Relaxed structures: Zn0.0625Cd0.9375Se/Zn0.25Mg0.75Se0.375Te0.625 on MgSe0.6875Te0.3125(001)

Each layer is strained to the substrate's lattice, and an alloy is one quasirandom cell.

Bulk Zn0.25Mg0.75Se0.375Te0.625, strained in its (001) plane (12 Mg, 6 Se, 10 Te and 4 Zn atoms), relaxed in r2SCAN+rVV10:
32
Lattice="8.6211 0 0 0 8.6211 0 0 0 12.5262" pbc="T T T"
Mg 0.001 4.421 0.703
Mg 4.259 4.274 0.856
Mg 8.62 8.541 0.921
Mg 4.266 0.024 1.085
Te 6.504 4.313 2.434
Se 6.511 8.568 2.423
Se 2.073 0.025 2.485
Te 2.071 4.274 2.509
Zn 2.033 2.047 3.932
Mg 6.661 2.015 3.943
Mg 2.124 6.586 4.048
Mg 6.546 6.553 4.053
Te 4.259 2.108 5.338
Se 4.321 6.505 5.378
Se 0.099 2.116 5.498
Se 0.038 6.486 5.564
Mg 4.26 4.421 6.85
Zn 0.072 0.017 6.88
Zn 0.041 4.282 6.869
Mg 4.309 8.507 6.95
Te 6.533 4.364 8.421
Te 6.586 8.609 8.45
Te 2.091 0.023 8.554
Te 2.078 4.289 8.553
Zn 2.103 2.146 10.105
Mg 6.44 2.181 10.091
Mg 6.606 6.493 10.212
Mg 2.017 6.489 10.264
Te 0.032 2.115 11.726
Te 4.21 2.088 11.709
Te 4.316 6.521 11.801
Se 8.613 6.536 11.817

A superlattice of the two layers (22 Cd, 19 Mg, 35 Se, 13 Te and 7 Zn atoms), relaxed in r2SCAN:
96
Lattice="8.6211 0 0 0 8.6211 0 0 0 36.9787" pbc="T T T"
Cd 0.021 4.289 0.558
Cd 4.306 4.362 0.641
Zn 0.031 8.599 0.658
Cd 4.313 8.566 0.762
Se 6.497 4.31 2.137
Se 2.03 8.6 2.135
Se 6.62 8.617 2.105
Se 2.139 4.319 2.165
Cd 2.139 2.142 3.684
Cd 6.496 2.144 3.676
Cd 2.124 6.467 3.718
Cd 6.512 6.471 3.682
Se 4.319 2.152 5.212
Se 4.327 6.464 5.213
Se 0.004 2.16 5.259
Se 8.618 6.456 5.288
Cd 0.001 0.007 6.804
Cd 0.001 4.298 6.824
Cd 4.315 4.308 6.791
Cd 4.315 8.619 6.774
Se 2.164 0 8.335
Se 6.462 0 8.338
Se 2.157 4.306 8.365
Se 6.469 4.306 8.369
Cd 2.127 2.139 9.909
Cd 6.493 2.139 9.909
Cd 2.128 6.479 9.903
Cd 6.492 6.479 9.904
Se 4.31 2.17 11.408
Se 4.309 6.45 11.407
Se 8.619 2.052 11.514
Se 8.62 6.563 11.507
Cd 4.309 0 12.92
Zn 8.612 8.614 12.913
Cd 4.311 4.31 12.967
Cd 8.617 4.311 12.962
Se 2.039 0.001 14.321
Se 6.572 8.615 14.332
Se 2.155 4.307 14.507
Se 6.462 4.314 14.516
Cd 2.136 2.085 15.968
Cd 6.475 2.086 15.969
Cd 2.152 6.533 15.958
Cd 6.46 6.533 15.987
Se 4.305 2.072 17.519
Se 8.616 2.089 17.537
Se 0.008 6.536 17.523
Se 4.291 6.546 17.546
Mg 4.287 4.297 18.829
Mg 8.619 4.32 18.802
Mg 4.294 0.016 19.106
Mg 0.001 8.614 19.052
Te 2.118 4.265 20.539
Te 6.474 4.341 20.494
Se 6.491 8.589 20.512
Se 2.113 0.036 20.553
Mg 6.616 2.046 22.008
Zn 2.044 2.06 22.002
Mg 2.113 6.577 22.093
Mg 6.512 6.574 22.126
Te 4.248 2.117 23.449
Se 4.295 6.494 23.467
Se 0.078 2.125 23.55
Se 0.024 6.491 23.618
Zn 0.044 0.022 24.948
Zn 0.033 4.287 24.933
Mg 4.274 4.421 24.961
Mg 4.283 8.5 25.029
Te 6.546 4.358 26.527
Te 6.564 8.586 26.541
Te 2.065 0.016 26.643
Te 2.069 4.294 26.633
Zn 2.102 2.15 28.182
Mg 6.465 2.158 28.177
Mg 6.614 6.48 28.326
Mg 2.009 6.474 28.356
Te 0.043 2.12 29.839
Te 4.221 2.116 29.794
Te 4.311 6.51 29.897
Se 8.62 6.522 29.938
Mg 0.015 4.41 31.37
Mg 4.268 4.278 31.502
Mg 0.02 8.541 31.553
Mg 4.282 0.036 31.661
Se 6.502 8.586 33.02
Se 2.11 0.025 33.104
Te 6.507 4.333 33.101
Te 2.083 4.286 33.189
Zn 2.031 2.03 34.581
Mg 6.659 2.002 34.565
Mg 2.135 6.621 34.719
Mg 6.492 6.608 34.685
Te 4.27 2.101 35.982
Se 0.084 1.985 36.131
Se 4.322 6.513 36.064
Se 8.617 6.605 36.168
